Relaxed structures from a DFT study of these cases:
- the reaction O-H* + Ru(tmm)(CO)3 → O-Ru(CO)3(tmm·H)* (Ru(tmm)(CO)3 = tricarbonyl(trimethylenemethane)ruthenium) at a full inhibitor layer of trimethoxy(propyl)silane (bound by Si(nPr)(OMe)3 + H* → SiC5H13O2* + CH4O; 2.8 per nm²), less one molecule per cell, on amorphous SiO2 with 4.1 OH per nm²
- the reaction Ru(tmm)(CO)3 → Ru(tmm)(CO)2* + CO (Ru(tmm)(CO)3 = tricarbonyl(trimethylenemethane)ruthenium) at a full inhibitor layer of trimethoxy(propyl)silane (bound by Si(nPr)(OMe)3 + H* → SiC5H13O2* + CH4O; 2.8 per nm²), less one molecule per cell, on amorphous SiO2 with 4.1 OH per nm²
- tricarbonyl(trimethylenemethane)ruthenium adsorbed on a full inhibitor layer of trimethoxy(propyl)silane (bound by Si(nPr)(OMe)3 + H* → SiC5H13O2* + CH4O; 2.8 per nm²), less one molecule per cell, on amorphous SiO2 with 4.1 OH per nm²
- the reaction [C5H13O2Si]* + Ru(tmm)(CO)3 → [C5H13O2Si]Ru(tmm)(CO)2* + CO (Ru(tmm)(CO)3 = tricarbonyl(trimethylenemethane)ruthenium) at a full inhibitor layer of trimethoxy(propyl)silane (bound by Si(nPr)(OMe)3 + H* → SiC5H13O2* + CH4O; 2.8 per nm²), less one molecule per cell, on amorphous SiO2 with 4.1 OH per nm²
- the reaction [C5H13O2Si]* + Ru(tmm)(CO)3 → [C5H13O2Si]Ru(tmm)(CO)2* + CO (Ru(tmm)(CO)3 = tricarbonyl(trimethylenemethane)ruthenium) at a full inhibitor layer of trimethoxy(propyl)silane (bound by Si(nPr)(OMe)3 + H* → SiC5H13O2* + CH4O; 2.8 per nm²) on amorphous SiO2 with 4.1 OH per nm²
- tricarbonyl(trimethylenemethane)ruthenium adsorbed on a full inhibitor layer of trimethoxy(propyl)silane (bound by Si(nPr)(OMe)3 + H* → SiC5H13O2* + CH4O; 2.8 per nm²) on amorphous SiO2 with 4.1 OH per nm²
- the reaction Ru(tmm)(CO)3 → Ru(tmm)(CO)2* + CO (Ru(tmm)(CO)3 = tricarbonyl(trimethylenemethane)ruthenium) at a full inhibitor layer of trimethoxy(propyl)silane (bound by Si(nPr)(OMe)3 + H* → SiC5H13O2* + CH4O; 2.8 per nm²) on amorphous SiO2 with 4.1 OH per nm²
- the reaction O-H* + Ru(tmm)(CO)3 → O-Ru(CO)3(tmm·H)* (Ru(tmm)(CO)3 = tricarbonyl(trimethylenemethane)ruthenium) at a full inhibitor layer of trimethoxy(propyl)silane (bound by Si(nPr)(OMe)3 + H* → SiC5H13O2* + CH4O; 2.8 per nm²) on amorphous SiO2 with 4.1 OH per nm²

They can include metastable forms and reference structures, such as a clean host or a free molecule. Learned potentials proposed many of the starting structures, and made any amorphous part.

A slab (C27H66O71RuSi33), relaxed in r2SCAN+rVV10 with the first 34 atoms held:
198
Lattice="12.0481 0 0 -0.1842 12.0409 0 0 0 32.5" pbc="T T F"
H 6.495 8.504 6
H 1.397 2.37 6.221
H 5.891 4.253 6.189
H 11.44 11.547 6.236
O 0.269 11.591 6.618
O 0.771 2.226 6.933
O 8.161 3.645 7.092
H 10.633 4.226 7.212
Si 6.606 3.958 7.436
Si 6.571 8.685 7.449
Si 0.771 0.764 7.654
O 7.192 10.182 7.744
H 2.94 4.14 7.884
Si 9.444 3.98 8.027
O 5.941 2.668 8.148
O 7.549 7.546 8.092
O 5.076 8.57 8.086
O 2.237 0.405 8.21
O 6.488 5.182 8.481
O 9.145 0.083 8.704
O 11.695 0.874 8.784
O 9.067 5.368 8.81
O 3.884 10.753 8.875
O 9.703 2.679 8.951
Si 7.654 6.183 8.968
Si 7.948 10.878 9.001
Si 3.326 0.06 9.347
Si 10.2 1.178 9.301
Si 4.285 9.267 9.312
O 8.806 9.659 9.647
O 2.968 8.441 9.835
O 6.863 11.426 10.101
O 5.329 9.28 10.562
O 2.308 11.819 10.685
Si 3.016 4.303 9.328
O 3.036 5.897 9.471
O 4.475 1.16 9.663
Si 5.363 2.513 9.663
O 4.376 3.736 9.994
O 1.79 3.612 10.135
O 7.309 6.467 10.517
Si 2.852 7.025 10.583
O 6.549 2.635 10.778
O 10.339 1.086 10.902
Si 9.202 9.478 11.215
O 1.407 6.773 11.282
O 10.675 10.041 11.48
O 11.746 3.258 11.573
O 4.126 7.047 11.602
Si 1.318 3.324 11.66
O 9.022 7.965 11.725
Si 7.109 11.474 11.72
O 9.06 3.163 11.829
Si 10.479 2.327 11.93
Si 4.98 8.408 11.921
O 7.938 0.864 12.048
Si 7.593 2.433 11.999
Si 7.677 7.085 11.962
Si 1.986 0.307 12.118
O 8.176 10.349 12.099
O 1.99 1.937 12.194
O 0.293 11.864 12.334
O 6.413 7.966 12.521
O 1.754 4.571 12.631
Si 1.196 6.106 12.756
Si 11.401 10.643 12.793
O 5.905 11.284 12.788
O 4.003 9.292 12.857
O 7.991 5.942 13.032
O 2.718 11.639 13.245
O 0.248 9.396 13.302
O 10.719 1.819 13.429
O 11.757 6.051 13.394
O 7.06 2.818 13.478
H 9.319 3.871 13.593
O 1.95 7.201 13.707
Si 3.336 10.307 13.929
O 10.34 11.279 13.857
Si 1.129 8.494 14.32
Si 5.901 11.363 14.435
Si 10.223 0.714 14.507
O 9.267 4.197 14.501
Si 8.58 5.668 14.528
H 5.493 4.729 14.564
H 4.435 3.298 14.673
O 8.677 1.079 14.823
H 0.832 2.668 14.778
H 4.616 7.616 14.757
O 2.279 9.491 14.846
O 6.127 0.858 14.889
Si 7.315 1.961 14.864
H 3.759 4.918 14.909
Si 11.324 6.47 14.936
O 9.742 6.761 14.873
O 4.475 10.799 14.943
C 4.637 4.293 15.081
H 2.364 1.828 15.159
O 7.029 10.462 15.153
O 0.081 7.841 15.354
H 9.625 9.274 15.353
C 1.627 2.554 15.523
O 7.441 5.719 15.65
H 2.115 3.519 15.656
H 7.074 6.617 15.836
C 4.864 7.703 15.815
O 11.013 0.86 15.88
O 11.765 5.315 15.969
O 6.248 8.018 15.965
O 7.139 2.854 16.184
H 4.671 6.745 16.297
H 4.232 8.466 16.269
C 9.609 9.474 16.423
O 4.872 4.244 16.485
Si 6.889 9.457 16.459
H 9.788 10.537 16.591
O 0.804 11.505 16.61
H 9.826 3.051 16.687
O 1.093 2.159 16.776
H 2.448 6.2 16.786
H 10.392 8.892 16.901
Si 0.163 0.837 16.981
O 8.363 9.083 16.997
H 2.376 10.262 17.007
H 4.881 1.11 17.228
Si 5.961 3.297 17.247
H 9.038 4.51 17.315
H 4.848 10.407 17.438
C 1.93 11.165 17.414
H 2.677 11.965 17.404
C 9.648 3.643 17.583
Si 11.727 5.312 17.618
H 5.972 5.993 17.647
H 9.156 0.17 17.686
C 5.841 10.144 17.82
C 2.391 6.221 17.882
O 10.913 6.706 17.911
H 1.156 8.013 17.914
C 5.135 1.835 18.008
H 3.043 2.344 18.082
H 1.705 4.175 18.125
H 2.885 8.327 18.075
O 10.891 4.033 18.167
H 3.384 5.925 18.235
H 6.28 11.085 18.169
H 9.098 3.05 18.314
C 2.085 7.638 18.35
C 1.364 5.189 18.356
H 7.574 6.009 18.414
O 6.563 4.194 18.515
C 6.551 5.637 18.493
H 1.631 10.973 18.45
H 5.295 8.215 18.636
C 11.665 0.846 18.742
H 5.844 1.327 18.668
H 10.836 10.81 18.745
C 9.258 0.017 18.764
C 3.875 2.27 18.784
H 11.25 1.831 18.978
C 5.703 9.167 18.997
H 9.646 7.781 19.098
H 8.414 11.241 19.059
H 4.006 3.28 19.187
C 10.579 7.221 19.189
C 10.516 11.77 19.165
H 0.546 0.783 19.322
H 8.905 0.927 19.255
H 1.272 5.226 19.449
H 6.101 5.981 19.422
H 1.988 7.674 19.439
H 6.696 8.936 19.399
H 11.362 7.898 19.544
H 3.386 0.311 19.588
H 3.804 9.91 19.725
C 3.5 1.34 19.931
H 10.448 6.424 19.928
C 4.81 9.71 20.105
H 9.742 4.215 20.171
H 10.556 11.649 20.252
H 2.562 1.655 20.394
H 5.208 10.644 20.503
H 4.266 1.339 20.707
H 8.266 6.189 20.72
C 6.879 1.741 20.86
Ru 7.007 3.608 20.87
H 4.717 8.999 20.929
C 9.267 3.698 20.995
O 6.869 0.604 21.065
H 9.731 2.765 21.294
C 5.222 3.952 21.359
C 7.849 5.602 21.529
O 4.181 4.172 21.802
C 8.545 4.442 21.971
H 7.227 6.138 22.236
C 7.769 3.62 22.869
H 8.182 2.672 23.191
H 7.12 4.108 23.586
O 1.145 2.21 25.284
C 1.268 1.179 25.719

A slab (C26H66O70RuSi33), relaxed in r2SCAN+rVV10 with the first 34 atoms held:
196
Lattice="12.0481 0 0 -0.1842 12.0409 0 0 0 32.5" pbc="T T F"
H 6.495 8.504 6
H 1.397 2.37 6.221
H 5.891 4.253 6.189
H 11.44 11.547 6.236
O 0.269 11.591 6.618
O 0.771 2.226 6.933
O 8.161 3.645 7.092
H 10.633 4.226 7.212
Si 6.606 3.958 7.436
Si 6.571 8.685 7.449
Si 0.771 0.764 7.654
O 7.192 10.182 7.744
H 2.94 4.14 7.884
Si 9.444 3.98 8.027
O 5.941 2.668 8.148
O 7.549 7.546 8.092
O 5.076 8.57 8.086
O 2.237 0.405 8.21
O 6.488 5.182 8.481
O 9.145 0.083 8.704
O 11.695 0.874 8.784
O 9.067 5.368 8.81
O 3.884 10.753 8.875
O 9.703 2.679 8.951
Si 7.654 6.183 8.968
Si 7.948 10.878 9.001
Si 3.326 0.06 9.347
Si 10.2 1.178 9.301
Si 4.285 9.267 9.312
O 8.806 9.659 9.647
O 2.968 8.441 9.835
O 6.863 11.426 10.101
O 5.329 9.28 10.562
O 2.308 11.819 10.685
Si 3.008 4.303 9.326
O 3.028 5.897 9.47
O 4.471 1.16 9.66
Si 5.357 2.515 9.661
O 4.365 3.736 9.992
O 1.777 3.614 10.129
O 7.312 6.468 10.516
Si 2.851 7.026 10.582
O 6.53 2.635 10.78
O 10.352 1.103 10.906
Si 9.195 9.482 11.217
O 1.404 6.776 11.282
O 10.669 10.047 11.481
O 11.735 3.289 11.585
O 4.124 7.046 11.602
Si 1.309 3.329 11.655
O 9.022 7.969 11.732
Si 7.112 11.491 11.719
O 9.034 3.184 11.753
Si 10.445 2.371 11.913
Si 4.989 8.402 11.92
O 7.938 0.881 12.05
Si 7.592 2.457 11.991
Si 7.689 7.069 11.964
Si 1.986 0.31 12.115
O 8.171 10.357 12.099
O 1.978 1.941 12.189
O 0.295 11.866 12.342
O 6.417 7.942 12.524
O 1.766 4.572 12.626
Si 1.204 6.105 12.754
Si 11.388 10.656 12.792
O 5.9 11.298 12.781
O 4.016 9.288 12.862
O 8.031 5.909 13.01
O 2.723 11.642 13.238
O 0.214 9.402 13.328
O 10.681 1.884 13.432
O 11.772 6.024 13.412
O 7.045 2.834 13.467
O 1.945 7.213 13.702
O 10.323 11.316 13.838
Si 3.343 10.311 13.922
H 10.08 3.913 14.289
Si 1.124 8.504 14.321
Si 5.898 11.38 14.426
Si 10.204 0.745 14.491
Si 8.594 5.623 14.511
O 9.205 4.123 14.621
H 5.471 4.729 14.565
H 4.417 3.295 14.655
H 4.573 7.591 14.745
O 8.661 1.089 14.831
H 0.904 2.583 14.754
O 9.755 6.722 14.848
O 2.276 9.501 14.836
O 6.119 0.874 14.881
Si 7.305 1.984 14.85
H 3.734 4.912 14.899
Si 11.339 6.469 14.947
O 4.475 10.809 14.94
C 4.613 4.288 15.072
O 7.026 10.473 15.138
H 2.441 1.814 15.235
H 9.621 9.257 15.305
O 0.095 7.831 15.369
C 1.665 2.527 15.539
O 7.419 5.705 15.594
H 2.114 3.512 15.657
H 7.043 6.605 15.743
C 4.84 7.703 15.796
O 11.011 0.894 15.857
O 6.227 8.017 15.912
O 11.748 5.285 15.966
O 7.116 2.865 16.179
H 4.218 8.48 16.241
H 4.65 6.757 16.304
Si 6.88 9.445 16.423
C 9.596 9.468 16.373
O 4.836 4.228 16.478
H 9.75 10.537 16.528
O 0.781 11.506 16.595
O 1.089 2.158 16.782
H 2.432 6.18 16.791
H 9.74 2.923 16.852
H 10.391 8.91 16.861
O 8.357 9.053 16.944
Si 0.148 0.84 16.969
H 2.329 10.238 17.007
H 4.898 1.086 17.234
Si 5.935 3.293 17.241
H 9.028 4.481 17.305
H 4.847 10.377 17.435
C 1.899 11.152 17.405
H 2.661 11.939 17.388
H 9.131 0.161 17.648
Si 11.704 5.291 17.621
H 5.995 5.993 17.583
C 9.601 3.626 17.671
C 5.847 10.122 17.801
C 2.377 6.194 17.887
O 10.894 6.692 17.885
H 1.155 7.994 17.943
C 5.133 1.822 18.011
H 3.031 2.289 18.079
H 1.68 4.152 18.133
H 2.889 8.295 18.091
H 6.284 11.067 18.142
O 10.87 4.022 18.192
H 3.368 5.886 18.237
C 1.342 5.169 18.359
H 7.573 5.997 18.394
C 2.085 7.609 18.368
H 1.597 10.976 18.442
H 9.037 3.145 18.47
O 6.527 4.203 18.506
C 6.542 5.645 18.453
H 5.319 8.194 18.626
C 9.229 0.007 18.727
C 11.637 0.837 18.727
H 5.854 1.333 18.674
H 10.807 10.801 18.707
C 3.863 2.23 18.783
H 11.221 1.819 18.971
H 9.62 7.806 19.027
C 5.737 9.143 18.98
H 8.384 11.23 19.018
C 10.542 7.232 19.148
C 10.484 11.757 19.134
H 8.874 0.916 19.217
H 3.974 3.242 19.187
H 0.514 0.768 19.312
H 6.073 6.017 19.362
H 6.74 8.91 19.356
H 1.247 5.209 19.452
H 1.998 7.637 19.458
H 11.329 7.901 19.51
H 3.411 0.26 19.583
H 3.858 9.882 19.759
C 3.505 1.291 19.927
H 10.381 6.449 19.895
C 4.874 9.683 20.111
H 9.684 4.332 20.234
H 10.518 11.627 20.22
H 2.561 1.586 20.392
H 5.28 10.618 20.501
H 4.27 1.303 20.704
H 8.161 6.279 20.728
C 6.862 1.805 20.874
Ru 6.944 3.675 20.874
H 4.806 8.97 20.936
O 6.88 0.668 21.082
C 9.2 3.811 21.051
C 5.145 3.998 21.328
H 9.675 2.89 21.366
C 7.734 5.692 21.532
O 4.095 4.219 21.748
C 8.44 4.548 22.001
H 7.086 6.224 22.218
C 7.659 3.72 22.889
H 8.085 2.784 23.23
H 6.985 4.203 23.587

A slab (C27H66O71RuSi33), relaxed in r2SCAN+rVV10 with the first 34 atoms held:
198
Lattice="12.0481 0 0 -0.1842 12.0409 0 0 0 32.5" pbc="T T F"
H 6.495 8.504 6
H 1.397 2.37 6.221
H 5.891 4.253 6.189
H 11.44 11.547 6.236
O 0.269 11.591 6.618
O 0.771 2.226 6.933
O 8.161 3.645 7.092
H 10.633 4.226 7.212
Si 6.606 3.958 7.436
Si 6.571 8.685 7.449
Si 0.771 0.764 7.654
O 7.192 10.182 7.744
H 2.94 4.14 7.884
Si 9.444 3.98 8.027
O 5.941 2.668 8.148
O 7.549 7.546 8.092
O 5.076 8.57 8.086
O 2.237 0.405 8.21
O 6.488 5.182 8.481
O 9.145 0.083 8.704
O 11.695 0.874 8.784
O 9.067 5.368 8.81
O 3.884 10.753 8.875
O 9.703 2.679 8.951
Si 7.654 6.183 8.968
Si 7.948 10.878 9.001
Si 3.326 0.06 9.347
Si 10.2 1.178 9.301
Si 4.285 9.267 9.312
O 8.806 9.659 9.647
O 2.968 8.441 9.835
O 6.863 11.426 10.101
O 5.329 9.28 10.562
O 2.308 11.819 10.685
Si 3.016 4.307 9.326
O 3.044 5.901 9.47
O 4.473 1.16 9.66
Si 5.36 2.513 9.662
O 4.37 3.735 9.993
O 1.783 3.626 10.133
O 7.32 6.465 10.518
Si 2.86 7.026 10.583
O 6.532 2.627 10.785
O 10.349 1.1 10.906
Si 9.202 9.483 11.214
O 1.412 6.771 11.279
O 10.675 10.059 11.466
O 11.737 3.29 11.57
O 4.128 7.051 11.607
Si 1.311 3.333 11.654
O 9.034 7.97 11.728
Si 7.111 11.483 11.719
O 9.036 3.179 11.757
Si 10.45 2.372 11.907
Si 4.992 8.408 11.93
Si 7.593 2.451 11.997
Si 7.698 7.073 11.963
Si 1.996 0.311 12.118
O 7.931 0.874 12.069
O 8.179 10.357 12.097
O 1.982 1.944 12.181
O 0.304 11.872 12.352
O 6.428 7.949 12.516
O 1.757 4.573 12.637
Si 1.202 6.111 12.754
Si 11.392 10.66 12.781
O 5.897 11.27 12.773
O 4.024 9.274 12.896
O 8.04 5.919 13.016
O 2.757 11.639 13.216
O 0.215 9.403 13.307
O 10.695 1.895 13.428
O 11.762 6.032 13.398
O 7.057 2.834 13.477
O 1.932 7.223 13.706
O 10.322 11.318 13.826
Si 3.345 10.317 13.941
H 10.015 3.89 14.248
Si 1.114 8.521 14.32
Si 5.909 11.35 14.418
Si 10.244 0.751 14.492
Si 8.574 5.626 14.525
O 9.174 4.121 14.65
H 2.881 1.907 14.676
H 4.551 3.303 14.697
H 5.227 4.94 14.744
O 2.257 9.524 14.849
O 6.174 0.845 14.854
O 8.718 1.12 14.879
Si 7.337 1.977 14.853
Si 11.338 6.469 14.935
O 9.754 6.698 14.877
H 4.195 7.509 14.939
O 4.484 10.808 14.958
H 1.277 2.563 15.06
H 3.497 4.671 15.104
O 7.03 10.431 15.123
C 4.507 4.267 15.211
O 0.074 7.842 15.354
C 2.121 1.983 15.452
O 7.377 5.709 15.587
H 6.935 6.588 15.645
O 6.046 7.983 15.711
H 9.749 9.841 15.682
O 1.734 0.665 15.811
O 11.126 0.883 15.824
C 4.675 7.643 15.909
O 11.8 5.298 15.953
O 7.09 2.84 16.19
H 2.549 2.514 16.307
Si 6.858 9.288 16.298
H 4.621 6.705 16.462
H 4.145 8.421 16.461
Si 0.373 0.326 16.649
O 4.783 4.139 16.605
O 8.313 8.666 16.617
C 9.502 9.452 16.669
O 0.073 10.74 16.677
H 9.795 2.943 16.821
H 4.741 0.991 16.88
H 10.31 8.806 17
H 2.264 6.735 17.132
Si 5.868 3.105 17.254
H 9.119 4.514 17.285
H 1.889 10.016 17.396
H 9.395 10.289 17.369
H 0.496 8.92 17.491
C 9.672 3.643 17.645
Si 11.804 5.267 17.603
C 0.815 9.955 17.602
H 1.906 4.211 17.721
H 6.263 5.723 17.696
H 5.05 10.307 17.655
C 5.097 1.514 17.774
C 6.051 9.906 17.846
O 11.1 6.705 17.952
C 2.396 6.281 18.123
H 5.886 0.876 18.186
O 10.955 4.005 18.167
H 3.435 5.942 18.165
H 6.643 10.746 18.226
H 3.05 1.984 18.279
H 0.521 2.109 18.322
C 1.472 5.063 18.26
C 0.384 1.023 18.352
H 9.099 3.174 18.444
O 6.421 3.864 18.632
H 5.376 7.971 18.553
H 0.633 10.276 18.634
C 6.525 5.304 18.663
H 10.34 1.266 18.795
C 3.957 1.651 18.79
H 3.206 11.602 18.814
H 1.27 0.62 18.853
H 7.555 5.575 18.894
C 6.003 8.796 18.911
H 2.804 8.209 19.04
H 7.008 8.378 19.035
H 9.443 7.069 19.118
H 10.726 11.681 19.061
C 11.186 0.694 19.18
C 10.534 7.11 19.186
C 2.169 7.334 19.199
H 1.132 7.671 19.218
H 1.413 4.744 19.307
H 5.854 5.677 19.434
H 10.824 8.145 19.384
C 3.698 0.34 19.518
H 4.19 2.431 19.519
O 8.047 0.222 19.8
H 10.867 6.486 20.02
H 4.424 12.036 20.011
C 7.688 1.286 20.071
H 9.122 4.938 20.206
H 2.403 6.937 20.189
H 4.459 9.644 20.18
H 2.927 0.44 20.286
C 5.482 9.269 20.261
C 11.393 0.994 20.658
Ru 7.121 2.944 20.745
H 6.101 10.079 20.655
H 11.698 2.033 20.804
H 9.969 3.42 20.786
C 9.097 4.058 20.835
C 3.778 4.838 20.993
H 5.481 8.457 20.992
H 0.134 0.363 21.076
H 10.483 0.816 21.236
H 7.075 5.752 21.403
C 5.551 2.253 21.5
O 3.057 4.438 21.761
C 8.304 4.075 22.014
C 7.102 4.838 21.984
O 4.721 1.813 22.17
H 8.993 2.097 22.602
C 8.148 2.774 22.619
H 6.442 4.8 22.842
H 7.496 2.678 23.48

A slab (C22H54O69RuSi32), relaxed in r2SCAN+rVV10 with the first 34 atoms held:
178
Lattice="12.0481 0 0 -0.1842 12.0409 0 0 0 32.5" pbc="T T F"
H 6.495 8.504 6
H 1.397 2.37 6.221
H 5.891 4.253 6.189
H 11.44 11.547 6.236
O 0.269 11.591 6.618
O 0.771 2.226 6.933
O 8.161 3.645 7.092
H 10.633 4.226 7.212
Si 6.606 3.958 7.436
Si 6.571 8.685 7.449
Si 0.771 0.764 7.654
O 7.192 10.182 7.744
H 2.94 4.14 7.884
Si 9.444 3.98 8.027
O 5.941 2.668 8.148
O 7.549 7.546 8.092
O 5.076 8.57 8.086
O 2.237 0.405 8.21
O 6.488 5.182 8.481
O 9.145 0.083 8.704
O 11.695 0.874 8.784
O 9.067 5.368 8.81
O 3.884 10.753 8.875
O 9.703 2.679 8.951
Si 7.654 6.183 8.968
Si 7.948 10.878 9.001
Si 3.326 0.06 9.347
Si 10.2 1.178 9.301
Si 4.285 9.267 9.312
O 8.806 9.659 9.647
O 2.968 8.441 9.835
O 6.863 11.426 10.101
O 5.329 9.28 10.562
O 2.308 11.819 10.685
Si 3.013 4.302 9.327
O 3.027 5.897 9.475
O 4.47 1.161 9.658
Si 5.358 2.513 9.659
O 4.372 3.738 9.99
O 1.785 3.611 10.131
O 7.294 6.469 10.512
Si 2.85 7.027 10.583
O 6.533 2.618 10.774
O 10.356 1.111 10.903
Si 9.184 9.469 11.22
O 1.405 6.789 11.288
O 10.657 10.025 11.499
O 11.73 3.303 11.564
O 4.12 7.052 11.607
O 9.032 3.177 11.74
Si 1.299 3.33 11.651
O 9.006 7.952 11.736
Si 7.11 11.485 11.72
Si 10.45 2.382 11.918
Si 4.979 8.41 11.923
O 7.956 0.865 12.042
Si 7.602 2.438 11.975
Si 7.664 7.065 11.96
Si 1.98 0.309 12.113
O 8.157 10.339 12.103
O 1.963 1.94 12.191
O 0.291 11.853 12.312
O 6.406 7.948 12.528
O 1.745 4.576 12.628
Si 1.196 6.11 12.753
Si 11.403 10.644 12.789
O 5.901 11.313 12.793
O 4.012 9.292 12.874
O 7.962 5.887 13.006
O 2.705 11.637 13.248
O 0.254 9.397 13.304
O 10.734 1.847 13.406
O 11.75 6.066 13.383
O 7.052 2.799 13.454
O 1.944 7.195 13.724
Si 3.337 10.314 13.937
O 10.374 11.296 13.875
Si 1.133 8.498 14.321
O 9.352 4.17 14.444
Si 5.913 11.346 14.441
Si 10.264 0.747 14.491
Si 8.607 5.616 14.462
H 0.937 2.83 14.72
H 4.769 7.336 14.723
O 8.719 1.075 14.831
Si 7.345 1.959 14.835
O 9.691 6.791 14.792
Si 11.276 6.517 14.893
O 2.282 9.489 14.861
O 6.203 0.815 14.963
O 4.472 10.813 14.95
H 10.089 4.059 15.057
O 7.007 10.353 15.093
H 2.439 1.975 15.16
O 0.06 7.847 15.348
H 9.685 9.314 15.289
C 1.707 2.719 15.489
H 2.21 3.68 15.612
O 7.474 5.554 15.615
C 4.942 7.547 15.779
O 11.092 0.941 15.851
O 11.592 5.319 15.947
H 7.084 6.421 15.888
H 7.221 3.878 16.009
O 6.316 7.881 15.983
O 7.17 2.908 16.118
H 4.28 8.352 16.098
H 4.714 6.651 16.36
Si 6.925 9.359 16.405
C 9.631 9.535 16.353
H 9.701 10.615 16.495
O 0.982 11.699 16.552
O 1.123 2.358 16.736
H 2.17 6.842 16.849
Si 0.267 0.978 16.925
O 8.422 9.035 16.913
H 10.459 9.045 16.86
H 2.993 12.01 17.001
H 2.399 10.342 17.13
H 4.737 2.885 17.217
H 9.561 2.867 17.21
C 2.149 11.387 17.31
H 8.959 4.514 17.525
H 4.875 10.126 17.533
Si 11.557 5.41 17.604
H 9.24 0.295 17.761
O 10.591 6.712 17.82
C 5.938 10.075 17.796
C 9.545 3.685 17.933
C 1.868 6.942 17.898
H 1.154 7.772 17.921
H 6.248 11.117 17.945
H 6.758 1.872 18.145
C 4.196 2.613 18.116
H 3.119 2.727 18.095
O 10.877 4.085 18.25
H 1.809 4.774 18.154
C 1.177 5.647 18.349
H 3.543 8.224 18.406
H 1.985 11.528 18.384
O 6.7 5.639 18.63
H 11.017 10.873 18.566
C 11.782 0.927 18.694
H 3.835 6.509 18.709
C 3.078 7.297 18.748
C 9.41 0.014 18.805
H 9.056 3.333 18.843
H 9.335 7.896 18.898
H 5.824 8.238 18.936
C 4.764 1.61 18.962
C 6.193 1.61 19.031
H 11.318 1.878 18.966
H 8.609 11.18 19.021
C 10.103 7.146 19.083
C 6.126 9.278 19.096
C 10.699 11.783 19.087
C 6.154 4.782 19.162
H 0.667 0.896 19.27
H 7.191 9.238 19.345
H 9.056 0.842 19.423
H 1.031 5.668 19.436
H 9.663 6.315 19.643
H 6.674 0.956 19.747
H 10.908 7.588 19.68
H 2.797 7.43 19.794
Ru 5.186 3.365 20
H 4.286 9.949 20.031
C 4.095 1.418 20.211
H 3.018 1.538 20.247
H 10.816 11.574 20.155
C 5.35 9.865 20.266
H 5.713 10.868 20.503
C 3.775 4.42 20.742
H 4.526 0.747 20.944
O 2.921 4.992 21.246
H 5.45 9.251 21.164
C 6.219 3.279 21.604
O 6.859 3.188 22.549
